Relaxed structures from a DFT study of B on Si's site at the stacking fault on (001) in TiSi2 (Fddd)

They can include metastable forms and reference structures, such as a clean host or a free molecule. Learned potentials proposed many of the starting structures, and made any amorphous part.

A guest at one site (BSi71Ti36), relaxed in r2SCAN:
108
Lattice="7.1151 4.1322 0 -7.1573 4.1322 0 -1.1788 -2.0661 25.6527" pbc="T T T"
Si 1.163 0.675 1.021
Ti -1.196 2.068 1.023
Ti 3.562 2.068 1.024
Si -3.557 3.458 1.02
Si 1.201 3.459 1.02
Si 5.958 3.458 1.02
Si -1.237 4.807 1.02
Si 3.52 4.807 1.02
Ti 1.162 6.2 1.024
Si 0.023 1.397 3.158
Si -2.411 2.746 3.157
Si 2.346 2.746 3.157
Ti -4.774 4.136 3.152
Ti -0.017 4.136 3.152
Ti 4.74 4.137 3.153
Si -2.377 5.529 3.156
Si 2.38 5.529 3.157
Si -0.054 6.879 3.157
Ti 0.009 0.008 5.292
Si -2.353 1.395 5.288
Si 2.405 1.396 5.287
Si -4.791 2.748 5.288
Si -0.035 2.749 5.29
Si 4.724 2.749 5.287
Ti -2.391 4.14 5.291
Ti 2.367 4.14 5.289
Si 0.006 5.527 5.285
Si -1.22 0.684 7.429
Ti -3.572 2.076 7.412
Ti 1.187 2.073 7.412
Si -5.915 3.471 7.429
Si -1.16 3.477 7.432
Si 3.598 3.468 7.423
Si -3.619 4.816 7.428
Si 1.136 4.815 7.424
Ti -1.211 6.208 7.407
Si 1.176 0.699 9.584
Ti -1.184 2.082 9.578
Ti 3.572 2.08 9.576
Si 5.98 3.446 9.564
Si -3.546 3.454 9.576
Si 1.218 3.451 9.564
Si 3.528 4.833 9.567
Si -1.249 4.853 9.579
Ti 1.175 6.206 9.573
Si 0.022 1.352 11.717
Si -2.398 2.828 11.718
Si 2.363 2.818 11.723
Ti 4.754 4.126 11.694
Ti -0.004 4.153 11.686
Si -2.403 5.46 11.746
Si 2.398 5.488 11.72
Si -0.029 6.948 11.715
Ti -4.739 4.175 11.76
Si -1.201 3.44 13.841
Si 3.573 3.398 13.848
Si -1.216 0.742 13.858
Ti -3.577 2.119 13.887
Ti 1.187 2.057 13.872
Si -5.932 3.411 13.877
Si 1.147 4.882 13.855
Ti -1.198 6.217 13.88
B -4.029 4.595 14.043
Si 2.46 1.34 15.923
Ti -2.453 4.127 15.943
Ti -0.023 -0.014 15.998
Si -2.363 1.367 15.996
Si -4.825 2.746 16.028
Si -0.059 2.749 15.989
Si 4.699 2.734 15.991
Ti 2.348 4.114 15.984
Si -0.012 5.489 16.006
Ti -2.381 -0.01 18.147
Si -4.731 1.378 18.146
Si 0.034 1.388 18.133
Si -7.192 2.724 18.144
Si -2.431 2.74 18.125
Si 2.316 2.72 18.131
Ti -4.782 4.131 18.149
Si -2.374 5.506 18.125
Ti -0.02 4.122 18.153
Si -1.161 -0.681 20.274
Si -3.596 0.67 20.273
Si 1.158 0.672 20.277
Ti -5.961 2.057 20.277
Ti -1.203 2.06 20.266
Ti 3.555 2.058 20.266
Si -3.563 3.448 20.269
Si 1.202 3.448 20.274
Si -1.241 4.804 20.273
Si -1.218 0.671 22.404
Ti -3.578 2.062 22.407
Ti 1.18 2.062 22.411
Si -5.94 3.454 22.406
Si -1.183 3.452 22.403
Si 3.574 3.451 22.404
Si -3.617 4.801 22.402
Si 1.139 4.799 22.407
Ti -1.219 6.194 22.407
Ti 0.001 -0.001 24.539
Si -2.358 1.392 24.54
Si 2.401 1.391 24.541
Si -4.795 2.74 24.541
Si -0.039 2.74 24.542
Si 4.719 2.74 24.54
Ti -2.399 4.131 24.538
Ti 2.359 4.13 24.538
Si 0 5.524 24.542

A guest at one site (BSi71Ti36), relaxed in r2SCAN:
108
Lattice="7.1151 4.1322 0 -7.1573 4.1322 0 -1.1788 -2.0661 25.6527" pbc="T T T"
Si 3.539 4.707 0.877
Si 1.167 0.687 1.009
Ti -1.203 2.061 1.012
Ti 3.569 2.097 0.96
Si -3.561 3.463 0.995
Si 1.193 3.457 1.03
Si 5.972 3.459 1.02
Si -1.231 4.803 1.015
Ti 1.169 6.203 1.018
Si 0.012 1.387 3.144
Si -2.427 2.735 3.133
Si 2.347 2.732 3.133
Ti -4.785 4.124 3.137
Ti -0.025 4.127 3.146
Ti 4.727 4.13 3.122
Si -2.393 5.521 3.127
Si 2.397 5.508 3.12
Si -0.058 6.867 3.149
Ti 0.002 -0.003 5.276
Si -2.361 1.383 5.267
Si 2.397 1.383 5.269
Si -4.798 2.727 5.263
Si -0.041 2.736 5.274
Si 4.719 2.739 5.263
Ti -2.4 4.129 5.269
Ti 2.358 4.128 5.271
Si -0.003 5.517 5.275
Si -1.233 0.668 7.41
Ti -3.581 2.059 7.393
Ti 1.177 2.059 7.393
Si -5.924 3.453 7.409
Si -1.171 3.454 7.409
Si 3.589 3.454 7.407
Si -3.631 4.799 7.409
Si 1.127 4.801 7.411
Ti -1.225 6.193 7.393
Si 1.152 0.686 9.553
Ti -1.198 2.062 9.563
Ti 3.559 2.062 9.563
Si -3.55 3.434 9.552
Si 1.208 3.433 9.552
Si 5.965 3.433 9.552
Si -1.248 4.819 9.553
Si 3.51 4.818 9.552
Ti 1.159 6.195 9.563
Si 0.018 1.328 11.71
Si -2.414 2.8 11.707
Si 2.344 2.8 11.708
Ti -4.777 4.128 11.683
Ti -0.02 4.129 11.684
Ti 4.737 4.129 11.683
Si -2.383 5.461 11.71
Si 2.375 5.46 11.709
Si -0.057 6.932 11.707
Si -1.22 0.737 13.862
Ti -3.581 2.07 13.888
Ti 1.177 2.07 13.889
Si -5.944 3.398 13.865
Si -1.187 3.398 13.865
Si 3.571 3.399 13.864
Si -3.62 4.87 13.863
Si 1.139 4.87 13.862
Ti -1.223 6.202 13.888
Ti -0.004 0.004 16.008
Si -2.353 1.383 16.019
Si 2.405 1.38 16.021
Si -4.809 2.765 16.019
Si -0.052 2.765 16.021
Si 4.705 2.763 16.02
Ti -2.404 4.136 16.009
Ti 2.354 4.134 16.009
Si 0.004 5.511 16.019
Ti -2.377 0.007 18.175
Si -4.727 1.397 18.156
Si 0.03 1.398 18.162
Si -7.191 2.745 18.158
Si -2.441 2.75 18.17
Si 2.329 2.745 18.17
Ti -4.779 4.139 18.181
Ti -0.021 4.137 18.183
Si -2.371 5.53 18.164
Si -1.164 -0.675 20.296
Si -3.599 0.683 20.291
Si 1.158 0.69 20.308
Ti -5.96 2.067 20.288
Ti -1.206 2.067 20.298
Ti 3.554 2.061 20.313
Si -3.559 3.487 20.32
Si 1.193 3.451 20.313
Si -1.248 4.806 20.308
Si -1.201 0.678 22.426
Ti -3.568 2.075 22.423
Si -5.943 3.455 22.404
Si -1.178 3.456 22.439
Si 3.585 3.474 22.415
Si 1.144 4.819 22.42
Ti -1.226 6.201 22.43
Ti 1.214 2.063 22.481
Si -3.69 4.876 22.558
Ti 0.033 0.019 24.543
Si -2.354 1.385 24.544
B 2.391 1.388 24.545
Si 4.64 2.695 24.546
Si -4.778 2.799 24.517
Ti 2.358 4.131 24.525
Si -0.005 5.532 24.547
Si 0.02 2.729 24.574
Ti -2.4 4.132 24.562

A guest at one site (BSi71Ti36), relaxed in r2SCAN:
108
Lattice="7.1151 4.1322 0 -7.1573 4.1322 0 -1.1788 -2.0661 25.6527" pbc="T T T"
Si 1.17 0.673 1.021
Ti -1.188 2.066 1.023
Ti 3.569 2.066 1.024
Si -3.549 3.457 1.021
Si 1.208 3.457 1.021
Si 5.965 3.457 1.021
Si -1.23 4.806 1.021
Si 3.527 4.805 1.021
Ti 1.169 6.199 1.024
Si 0.026 1.391 3.159
Si -2.407 2.739 3.159
Si 2.349 2.739 3.159
Ti -4.771 4.129 3.154
Ti -0.014 4.129 3.154
Ti 4.744 4.129 3.155
Si -2.374 5.522 3.159
Si 2.384 5.522 3.159
Si -0.05 6.871 3.158
Ti 0.007 -0.001 5.293
Si -2.352 1.386 5.291
Si 2.404 1.386 5.289
Si -4.792 2.74 5.29
Si -0.037 2.74 5.292
Si 4.723 2.74 5.29
Ti -2.392 4.132 5.294
Ti 2.366 4.131 5.293
Si 0.004 5.518 5.289
Si -1.225 0.666 7.432
Ti -3.574 2.063 7.413
Ti 1.182 2.059 7.413
Si -5.921 3.457 7.432
Si -1.165 3.466 7.438
Si 3.592 3.453 7.433
Si -3.625 4.804 7.432
Si 1.133 4.805 7.427
Ti -1.217 6.194 7.412
Si 1.164 0.685 9.581
Ti -1.195 2.063 9.577
Ti 3.567 2.061 9.593
Si -3.554 3.438 9.574
Si 1.201 3.437 9.561
Si 5.971 3.426 9.579
Si -1.263 4.837 9.589
Si 3.518 4.822 9.569
Ti 1.164 6.194 9.582
Si 0.013 1.332 11.718
Si -2.41 2.803 11.704
Si 2.338 2.823 11.704
Ti -0.018 4.142 11.691
Ti 4.737 4.117 11.697
Ti -4.755 4.153 11.738
Si 2.392 5.476 11.724
Si -0.044 6.931 11.735
Si -2.46 5.416 11.83
Si -1.2 3.42 13.839
Si -1.225 0.711 13.861
Ti -3.568 2.107 13.885
Ti 1.191 2.056 13.865
Si 3.574 3.213 13.858
Si -5.885 3.451 13.886
B -3.702 4.926 13.902
Si 1.162 4.858 13.855
Ti -1.219 6.181 13.899
Si 2.485 1.327 15.881
Ti -2.415 4.145 15.938
Ti 0.011 0.001 15.992
Si -2.352 1.374 15.994
Si -4.797 2.748 16.013
Si -0.034 2.766 15.987
Si 4.731 2.77 16.019
Ti 2.373 4.124 15.985
Si 0.017 5.502 16.002
Si -4.71 1.391 18.139
Si 0.056 1.402 18.127
Si -7.168 2.741 18.14
Si 2.343 2.725 18.117
Si -2.406 2.753 18.118
Ti -4.758 4.144 18.139
Si -2.35 5.52 18.124
Ti -2.357 0.007 18.157
Ti 0.002 4.136 18.152
Si -1.14 -0.675 20.275
Si -3.58 0.68 20.275
Si 1.179 0.679 20.272
Ti -5.941 2.065 20.272
Ti -1.184 2.067 20.263
Ti 3.574 2.066 20.264
Si -3.545 3.456 20.265
Si 1.223 3.453 20.267
Si -1.222 4.811 20.272
Si -1.202 0.677 22.403
Ti -3.562 2.069 22.407
Ti 1.196 2.068 22.408
Si -5.926 3.46 22.403
Si -1.167 3.457 22.401
Si 3.589 3.458 22.402
Si -3.602 4.807 22.4
Si 1.155 4.805 22.403
Ti -1.204 6.2 22.407
Ti 0.012 -0.001 24.538
Si -2.346 1.392 24.54
Si 2.412 1.391 24.54
Si -4.784 2.74 24.541
Si -0.027 2.74 24.541
Si 4.731 2.74 24.54
Ti -2.387 4.131 24.537
Ti 2.37 4.131 24.538
Si 0.012 5.524 24.541

A guest at one site (BSi71Ti36), relaxed in r2SCAN:
108
Lattice="7.1151 4.1322 0 -7.1573 4.1322 0 -1.1788 -2.0661 25.6527" pbc="T T T"
Si 1.149 0.677 1.024
Ti -1.21 2.07 1.027
Ti 3.548 2.07 1.026
Si -3.571 3.46 1.024
Si 1.187 3.46 1.024
Si 5.944 3.46 1.024
Si -1.251 4.81 1.024
Si 3.507 4.809 1.024
Ti 1.148 6.202 1.027
Si 0.006 1.393 3.162
Si -2.428 2.743 3.162
Si 2.329 2.742 3.162
Ti -4.792 4.133 3.158
Ti -0.034 4.132 3.158
Ti 4.723 4.133 3.158
Si -2.394 5.525 3.162
Si 2.364 5.525 3.161
Si -0.071 6.875 3.162
Ti -0.012 0.003 5.296
Si -2.372 1.39 5.294
Si 2.385 1.39 5.294
Si -4.811 2.743 5.293
Si -0.053 2.743 5.295
Si 4.704 2.742 5.293
Ti -2.411 4.135 5.298
Ti 2.347 4.135 5.296
Si -0.014 5.521 5.293
Si -1.244 0.675 7.435
Ti -3.594 2.064 7.416
Ti 1.164 2.064 7.42
Si -5.939 3.46 7.433
Si -1.182 3.46 7.438
Si 3.576 3.458 7.434
Si -3.643 4.806 7.437
Si 1.114 4.804 7.432
Ti -1.235 6.198 7.416
Si 1.141 0.689 9.584
Ti -1.208 2.068 9.593
Ti 3.546 2.066 9.591
Si -3.565 3.437 9.577
Si 1.196 3.439 9.577
Si 5.95 3.439 9.573
Si -1.266 4.829 9.581
Si 3.498 4.823 9.574
Ti 1.147 6.198 9.582
Si 0.013 1.342 11.746
Si -2.424 2.813 11.736
Si 2.324 2.8 11.738
Ti -4.784 4.136 11.718
Ti -0.034 4.134 11.704
Ti 4.726 4.132 11.703
Si -2.409 5.452 11.745
Si 2.362 5.464 11.723
Si -0.073 6.93 11.72
Si -1.224 0.728 13.878
Ti -3.59 2.065 13.895
Si -5.966 3.385 13.859
Si -1.189 3.395 13.892
Si 3.558 3.4 13.868
Si 1.128 4.859 13.867
Ti -1.241 6.194 13.903
Ti 1.192 2.044 13.955
Si -3.704 4.908 14.008
Ti 0.017 0.026 16.005
B 2.376 1.171 15.968
Si -2.364 1.379 16.014
Si 4.67 2.745 16.018
Si -4.796 2.844 15.985
Si -0.01 2.758 16.042
Ti -2.408 4.14 16.023
Ti 2.348 4.146 15.989
Si 0.003 5.52 16.016
Si 2.343 2.647 18.012
Si -4.737 1.413 18.126
Si -2.427 2.747 18.147
Si -7.189 2.761 18.141
Ti -4.774 4.167 18.111
Si -2.367 5.537 18.145
Ti -2.393 0.004 18.157
Si 0.023 1.404 18.159
Ti -0.013 4.147 18.165
Si -1.172 -0.67 20.28
Si -3.615 0.681 20.27
Si 1.157 0.677 20.272
Ti -5.97 2.067 20.273
Ti -1.207 2.071 20.28
Ti 3.544 2.071 20.259
Si 1.219 3.447 20.253
Si -3.574 3.463 20.266
Si -1.246 4.813 20.282
Si -1.225 0.679 22.409
Ti -3.587 2.072 22.406
Ti 1.172 2.071 22.409
Si -5.949 3.461 22.405
Si -1.191 3.464 22.409
Si 3.565 3.462 22.403
Si -3.623 4.813 22.4
Si 1.132 4.8 22.398
Ti -1.227 6.204 22.413
Ti -0.01 0.002 24.542
Si -2.37 1.395 24.543
Si 2.389 1.395 24.542
Si -4.807 2.743 24.542
Si -0.049 2.744 24.545
Si 4.707 2.744 24.543
Ti -2.412 4.135 24.541
Ti 2.347 4.134 24.541
Si -0.008 5.527 24.543

A guest at one site (BSi71Ti36), relaxed in r2SCAN:
108
Lattice="7.1151 4.1322 0 -7.1573 4.1322 0 -1.1788 -2.0661 25.6527" pbc="T T T"
Si 1.163 0.672 1.011
Ti -1.195 2.064 1.016
Ti 3.563 2.064 1.017
Si -3.556 3.455 1.012
Si 1.201 3.454 1.014
Si 5.959 3.456 1.013
Si -1.237 4.801 1.013
Si 3.521 4.805 1.013
Ti 1.162 6.198 1.016
Si 0.02 1.387 3.15
Ti -4.778 4.127 3.146
Ti -0.02 4.127 3.147
Ti 4.737 4.127 3.147
Si -2.414 2.737 3.15
Si 2.344 2.737 3.151
Si -2.38 5.52 3.151
Si 2.377 5.519 3.15
Si -0.057 6.869 3.151
Ti 0.002 -0.003 5.284
Si -2.36 1.384 5.282
Si 2.398 1.384 5.282
Si -4.797 2.738 5.282
Si -0.04 2.738 5.282
Si 4.718 2.738 5.282
Ti -2.398 4.129 5.285
Ti 2.359 4.129 5.285
Si -0.002 5.517 5.282
Si -1.23 0.669 7.422
Ti -3.58 2.06 7.405
Ti 1.177 2.06 7.404
Si -5.926 3.454 7.422
Si -1.168 3.454 7.422
Si 3.589 3.455 7.423
Si -3.631 4.801 7.423
Si 1.127 4.801 7.423
Ti -1.223 6.192 7.405
Si 1.151 0.687 9.565
Ti -1.198 2.063 9.576
Ti 3.56 2.062 9.576
Si -3.55 3.433 9.565
Si 1.207 3.433 9.563
Si 5.965 3.434 9.564
Si -1.249 4.819 9.566
Si 3.508 4.82 9.567
Ti 1.158 6.195 9.576
Si 0.016 1.327 11.724
Si -2.41 2.801 11.72
Si 2.341 2.799 11.716
Ti -4.779 4.127 11.695
Ti -0.02 4.128 11.694
Ti 4.738 4.131 11.696
Si -2.381 5.464 11.725
Si 2.364 5.456 11.729
Si -0.059 6.933 11.722
Si -1.211 0.731 13.883
Ti -3.582 2.071 13.89
Ti 1.177 2.073 13.896
Si -5.953 3.405 13.88
Si -1.18 3.402 13.881
Si 3.565 3.406 13.865
Si -3.621 4.866 13.869
Si 1.115 4.879 13.89
Ti -1.22 6.2 13.911
Si -2.363 1.385 16.018
Si 2.395 1.363 16.023
Si -4.809 2.763 16.006
Si -0.05 2.761 16.034
Si 4.683 2.762 16.01
Ti -2.399 4.145 16.011
Ti 2.342 4.131 16.006
Ti -0.015 -0.029 16.066
Si -0.006 5.608 16.136
Ti -2.367 0.006 18.148
Si -4.77 1.404 18.123
Si 2.341 2.734 18.146
Si -2.43 2.76 18.15
Si -2.241 5.604 18.144
Si 0.014 1.34 18.177
B -7.245 2.753 18.183
Ti -4.813 4.115 18.167
Ti -0.011 4.145 18.181
Si -1.084 -0.733 20.153
Ti -5.987 2.073 20.217
Si -3.594 0.682 20.259
Si 1.17 0.686 20.295
Ti -1.205 2.063 20.274
Ti 3.569 2.066 20.267
Si 1.202 3.449 20.277
Si -3.57 3.458 20.271
Si -1.248 4.793 20.286
Si -1.212 0.653 22.381
Ti -3.567 2.069 22.401
Ti 1.188 2.07 22.411
Si -5.935 3.449 22.39
Si -1.176 3.455 22.408
Si 3.586 3.463 22.39
Si -3.607 4.81 22.402
Si 1.151 4.816 22.385
Ti -1.212 6.207 22.388
Ti 0.004 -0.003 24.529
Si -2.347 1.386 24.527
Si 2.405 1.389 24.537
Si -4.792 2.738 24.532
Si -0.035 2.738 24.539
Si 4.724 2.738 24.531
Ti -2.397 4.128 24.535
Ti 2.361 4.13 24.527
Si 0.001 5.521 24.526

A guest at one site (BSi71Ti36), relaxed in r2SCAN:
108
Lattice="7.1151 4.1322 0 -7.1573 4.1322 0 -1.1788 -2.0661 25.6527" pbc="T T T"
Si 1.162 0.676 1.015
Ti -1.199 2.067 1.022
Ti 3.56 2.073 0.999
Si 5.956 3.447 1.003
Si -3.559 3.454 1.019
Si 1.204 3.463 1.003
Si -1.237 4.814 0.998
Si 3.515 4.778 0.991
Ti 1.163 6.2 1.014
Si 0.017 1.387 3.15
Si 2.341 2.737 3.144
Ti -4.782 4.127 3.146
Ti -0.024 4.129 3.139
Ti 4.735 4.128 3.141
Si -2.387 5.52 3.139
Si 2.383 5.515 3.139
Si -0.059 6.869 3.146
Si -2.418 2.738 3.151
Ti 0.001 -0.003 5.281
Si -2.361 1.384 5.278
Si 2.397 1.386 5.277
Si -4.8 2.735 5.277
Si -0.041 2.739 5.278
Si 4.716 2.738 5.275
Ti -2.4 4.131 5.28
Ti 2.358 4.13 5.28
Si -0.002 5.517 5.276
Si -1.232 0.67 7.418
Ti -3.581 2.061 7.401
Ti 1.176 2.061 7.401
Si -5.926 3.455 7.417
Si -1.17 3.455 7.417
Si 3.588 3.454 7.417
Si -3.632 4.802 7.418
Si 1.126 4.802 7.418
Ti -1.223 6.193 7.4
Si 1.152 0.687 9.561
Ti -1.198 2.063 9.571
Ti 3.56 2.063 9.571
Si -3.55 3.435 9.56
Si 1.208 3.435 9.56
Si 5.965 3.434 9.56
Si -1.248 4.82 9.561
Si 3.509 4.819 9.56
Ti 1.16 6.195 9.571
Si 0.017 1.329 11.718
Si -2.414 2.801 11.715
Si 2.344 2.801 11.715
Ti -4.777 4.13 11.692
Ti -0.02 4.13 11.691
Ti 4.737 4.129 11.691
Si -2.382 5.461 11.718
Si 2.376 5.462 11.718
Si -0.056 6.933 11.715
Si -1.222 0.739 13.871
Ti -3.581 2.071 13.897
Ti 1.178 2.069 13.896
Si -5.942 3.398 13.872
Si -1.187 3.399 13.872
Si 3.57 3.399 13.874
Si -3.618 4.871 13.872
Si 1.141 4.869 13.87
Ti -1.223 6.203 13.895
Ti -0.004 0.004 16.013
Si -2.353 1.39 16.034
Si 2.404 1.379 16.034
Si -4.807 2.767 16.03
Si -0.051 2.764 16.023
Si 4.706 2.765 16.028
Ti -2.402 4.137 16.019
Ti 2.356 4.136 16.021
Si 0.005 5.514 16.023
Ti -2.373 0.009 18.185
Si -4.717 1.399 18.175
Si 0.031 1.399 18.158
Si -7.184 2.745 18.163
Si 2.338 2.743 18.181
Si -2.453 2.757 18.19
Ti -4.769 4.136 18.2
Ti -0.017 4.138 18.175
Si -2.376 5.535 18.175
Si -1.168 -0.687 20.302
Si -3.595 0.674 20.316
Si 1.144 0.678 20.293
Ti -5.954 2.072 20.299
Ti -1.21 2.062 20.292
Si 1.189 3.46 20.296
Si -1.234 4.812 20.281
Ti 3.547 2.035 20.353
Si -3.582 3.556 20.433
Si -1.215 0.669 22.415
Ti -3.58 2.068 22.438
Ti 1.178 2.067 22.402
Si 3.553 3.4 22.445
Si -5.873 3.499 22.416
Si -1.248 3.471 22.386
B -3.595 4.815 22.413
Si 1.135 4.814 22.417
Ti -1.254 6.181 22.42
Si 2.471 1.325 24.405
Ti 0.004 0 24.534
Si -2.363 1.383 24.542
Si -4.809 2.727 24.546
Si -0.047 2.744 24.523
Ti -2.435 4.137 24.481
Ti 2.346 4.125 24.54
Si -0.018 5.523 24.536
Si 4.719 2.744 24.557

A guest at one site (BSi71Ti36), relaxed in r2SCAN:
108
Lattice="7.1151 4.1322 0 -7.1573 4.1322 0 -1.1788 -2.0661 25.6527" pbc="T T T"
Si 1.155 0.681 1.019
Ti -1.207 2.066 1.025
Ti 3.564 2.107 0.951
Si 1.229 3.465 0.991
Si 5.909 3.467 0.985
Si -1.247 4.796 1.013
Si 3.505 4.801 1.04
Ti 1.143 6.203 1.029
Si -3.561 3.413 1.096
Si 2.352 2.741 3.142
Ti -0.012 4.14 3.134
Si -2.399 5.534 3.126
Si 2.384 5.52 3.144
Si -0.072 6.88 3.146
Si 0.023 1.399 3.151
Si -2.396 2.743 3.18
Ti -4.792 4.138 3.162
Ti 4.739 4.138 3.163
Ti -0.002 0.006 5.281
Si -2.364 1.393 5.292
Si 2.396 1.397 5.282
Si -4.801 2.744 5.283
Si 4.717 2.744 5.28
Si -0.041 2.754 5.277
Ti -2.4 4.145 5.282
Ti 2.358 4.138 5.284
Si 0.002 5.529 5.274
Si -1.231 0.676 7.418
Ti -3.584 2.069 7.402
Ti 1.175 2.069 7.399
Si -5.929 3.462 7.416
Si -1.173 3.461 7.416
Si 3.587 3.461 7.418
Si -3.634 4.808 7.418
Si 1.123 4.809 7.416
Ti -1.225 6.199 7.398
Si 1.151 0.693 9.554
Ti -1.199 2.069 9.566
Ti 3.559 2.068 9.567
Si -3.551 3.442 9.556
Si 1.206 3.44 9.555
Si 5.964 3.44 9.555
Si -1.248 4.826 9.556
Si 3.51 4.824 9.555
Ti 1.159 6.201 9.567
Si 0.015 1.332 11.707
Si -2.416 2.802 11.706
Si 2.341 2.802 11.706
Ti -4.78 4.132 11.682
Ti -0.022 4.131 11.682
Ti 4.736 4.131 11.683
Si -2.384 5.464 11.709
Si 2.373 5.463 11.709
Si -0.058 6.935 11.707
Si -1.218 0.737 13.858
Ti -3.58 2.069 13.883
Ti 1.177 2.069 13.882
Si -5.944 3.398 13.859
Si -1.187 3.397 13.858
Si 3.571 3.397 13.86
Si -3.618 4.87 13.857
Si 1.139 4.868 13.858
Ti -1.223 6.201 13.884
Ti -0.003 0 15.998
Si -2.351 1.377 16.013
Si 2.406 1.376 16.007
Si -4.81 2.76 16.009
Si -0.052 2.762 16.01
Si 4.705 2.761 16.013
Ti -2.403 4.132 15.998
Ti 2.355 4.132 15.999
Si 0.005 5.506 16.01
Si -4.72 1.395 18.147
Si 0.031 1.397 18.143
Si -7.187 2.737 18.147
Si 2.322 2.737 18.147
Si -2.36 5.523 18.146
Ti -2.376 0.001 18.172
Si -2.434 2.741 18.15
Ti -4.776 4.135 18.164
Ti -0.014 4.131 18.17
Si -1.151 -0.677 20.285
Si -3.601 0.674 20.297
Si 1.171 0.69 20.284
Ti -5.953 2.052 20.274
Ti -1.208 2.058 20.282
Ti 3.562 2.07 20.271
Si 1.203 3.436 20.3
Si -3.57 3.462 20.294
Si -1.234 4.799 20.29
Si -6.016 3.452 22.345
Si -1.239 0.674 22.413
Ti -3.599 2.075 22.434
Si -1.186 3.431 22.424
Si 3.552 3.433 22.442
Si 1.133 4.787 22.409
Si -3.521 4.869 22.369
Ti -1.21 6.201 22.432
Ti 1.219 2.019 22.452
B 2.326 0.254 23.847
Ti 0.007 -0.011 24.529
Si -2.347 1.377 24.55
Ti -2.429 4.095 24.53
Si -0.016 5.506 24.548
Si 0.008 2.717 24.553
Si 4.679 2.721 24.552
Ti 2.342 4.149 24.558
Si -4.813 2.561 24.665
